Relaxed structures: Fm-3m BaSe(100) on Fm-3m SrTe(100)

5 cells of BaSe(100) on 5 of SrTe(100), with [03-1] along [01-3]; the film is strained by +1.1% and +1.1% in the plane and −0.1% along its normal. The learned potential PET-MAD placed the film on the substrate, for up to three pairs of terminations. DFT then relaxed up to 6 Å on each side of the interface, with the rest of the substrate held and the rest of the film rigid, and the same atoms of each slab alone.

The interface (30 Ba, 30 Se, 30 Sr and 30 Te atoms), relaxed in r2SCAN+rVV10:
120
Lattice="4.723 9.446 0 -9.446 4.723 0 0 0 50.4" pbc="T T F"
Te -9.442 4.727 6.893
Te -4.719 4.727 6.893
Te 0.004 4.727 6.893
Te -4.719 9.45 6.893
Te 0.004 9.45 6.893
Sr -2.355 2.364 7.019
Sr -7.078 7.087 7.019
Sr -2.355 7.087 7.019
Sr 2.368 7.087 7.019
Sr -2.355 11.81 7.019
Sr -9.439 4.728 10.235
Sr -4.716 4.728 10.235
Sr 0.007 4.728 10.235
Sr -4.716 9.45 10.235
Sr 0.007 9.45 10.235
Te -2.358 2.365 10.278
Te -7.081 7.089 10.278
Te -2.358 7.089 10.278
Te 2.365 7.089 10.278
Te -2.358 11.812 10.278
Te 0 0 13.585
Sr -2.361 2.361 13.585
Te -4.723 4.723 13.585
Te 0 4.723 13.585
Sr -7.085 7.085 13.585
Sr -2.361 7.085 13.585
Sr 2.361 7.085 13.585
Te -4.723 9.446 13.585
Te 0 9.446 13.585
Sr -2.362 11.808 13.585
Sr 0 0 16.925
Te -2.361 2.361 16.925
Sr -4.723 4.723 16.925
Sr 0 4.723 16.925
Te -7.085 7.085 16.925
Te -2.361 7.085 16.925
Te 2.361 7.085 16.925
Sr -4.723 9.446 16.925
Sr 0 9.446 16.925
Te -2.362 11.808 16.925
Te -4.74 4.717 20.227
Te -0.006 9.46 20.193
Sr -2.387 11.822 20.219
Sr -2.318 2.373 20.262
Te -0.011 4.736 20.254
Sr -7.114 7.112 20.29
Sr -2.361 7.057 20.255
Sr 2.352 7.054 20.283
Te -4.704 9.444 20.258
Te 4.712 9.427 20.273
Sr -4.784 4.721 23.445
Sr 0.004 9.516 23.351
Sr -4.599 9.401 23.542
Te -2.303 2.338 23.585
Te -2.373 7.024 23.599
Te 2.281 7.06 23.635
Te -7.101 7.168 23.604
Sr 4.655 9.347 23.594
Te -2.357 11.832 23.553
Sr -0.018 4.752 23.671
Se -0.135 5.207 26.977
Se 3.749 8.227 27.048
Se -3.112 9.074 27.009
Ba -0.659 1.98 27.112
Se -3.977 2.368 27.138
Ba -3.412 5.799 27.141
Ba 0.449 8.493 27.137
Ba -6.36 9.415 27.094
Ba -2.467 12.307 27.129
Se -6.666 6.097 27.228
Ba 3.675 8.103 30.33
Se 0.336 8.524 30.324
Ba -2.993 9.045 30.314
Se -6.3 9.514 30.334
Se -0.622 1.963 30.364
Ba -3.932 2.421 30.356
Ba -0.137 5.233 30.357
Se -3.409 5.737 30.369
Ba -6.75 6.173 30.384
Se -2.506 12.31 30.409
Ba -0.612 1.943 33.656
Se -3.918 2.415 33.656
Se -0.139 5.249 33.656
Ba -3.446 5.721 33.656
Se -6.752 6.194 33.656
Se 3.639 8.083 33.656
Ba 0.333 8.555 33.656
Se -2.973 9.027 33.656
Ba -6.279 9.5 33.656
Ba -2.501 12.333 33.656
Se -0.612 1.943 36.957
Ba -3.918 2.415 36.957
Ba -0.139 5.249 36.957
Se -3.446 5.721 36.957
Ba -6.752 6.194 36.957
Ba 3.639 8.083 36.957
Se 0.333 8.555 36.957
Ba -2.973 9.027 36.957
Se -6.279 9.5 36.957
Se -2.501 12.333 36.957
Ba -0.607 1.945 40.267
Se -3.917 2.416 40.261
Se -0.138 5.25 40.261
Ba -3.441 5.724 40.267
Se -6.751 6.194 40.261
Se 3.64 8.083 40.261
Ba 0.337 8.557 40.267
Se -2.972 9.028 40.261
Ba -6.275 9.502 40.267
Ba -2.496 12.336 40.267
Se -0.608 1.942 43.507
Ba -3.914 2.414 43.481
Ba -0.136 5.248 43.481
Se -3.442 5.721 43.507
Ba -6.748 6.192 43.481
Ba 3.642 8.082 43.481
Se 0.337 8.555 43.507
Ba -2.97 9.026 43.481
Se -6.276 9.499 43.507
Se -2.497 12.333 43.507

The strained slab of Fm-3m BaSe(100) alone (30 Ba and 30 Se atoms), relaxed in r2SCAN+rVV10:
60
Lattice="4.723 9.446 0 -9.446 4.723 0 0 0 30.24" pbc="T T F"
Ba -0.608 1.942 6.945
Se -3.914 2.415 6.92
Se -0.135 5.249 6.92
Ba -3.442 5.72 6.945
Se -6.747 6.193 6.92
Se 3.643 8.083 6.92
Ba 0.336 8.554 6.945
Se -2.969 9.027 6.92
Ba -6.276 9.498 6.945
Ba -2.497 12.332 6.945
Se -0.611 1.943 10.166
Ba -3.916 2.416 10.159
Ba -0.138 5.249 10.159
Se -3.445 5.722 10.166
Ba -6.75 6.194 10.159
Ba 3.64 8.083 10.159
Se 0.334 8.556 10.166
Ba -2.972 9.028 10.159
Se -6.279 9.5 10.166
Se -2.5 12.334 10.166
Ba -0.612 1.943 13.469
Se -3.918 2.415 13.469
Se -0.139 5.249 13.469
Ba -3.446 5.721 13.469
Se -6.752 6.194 13.469
Se 3.639 8.083 13.469
Ba 0.333 8.555 13.469
Se -2.973 9.027 13.469
Ba -6.279 9.5 13.469
Ba -2.501 12.333 13.469
Se -0.612 1.943 16.77
Ba -3.918 2.415 16.77
Ba -0.139 5.249 16.77
Se -3.446 5.721 16.77
Ba -6.752 6.194 16.77
Ba 3.639 8.083 16.77
Se 0.333 8.555 16.77
Ba -2.973 9.027 16.77
Se -6.279 9.5 16.77
Se -2.501 12.333 16.77
Ba -0.607 1.945 20.08
Se -3.917 2.416 20.073
Se -0.138 5.25 20.073
Ba -3.441 5.724 20.08
Se -6.751 6.194 20.073
Se 3.64 8.083 20.073
Ba 0.337 8.557 20.08
Se -2.972 9.028 20.073
Ba -6.275 9.502 20.08
Ba -2.496 12.336 20.08
Se -0.608 1.942 23.32
Ba -3.914 2.414 23.294
Ba -0.136 5.248 23.294
Se -3.442 5.721 23.32
Ba -6.748 6.192 23.294
Ba 3.642 8.082 23.294
Se 0.337 8.555 23.32
Ba -2.97 9.026 23.294
Se -6.276 9.499 23.32
Se -2.497 12.333 23.32
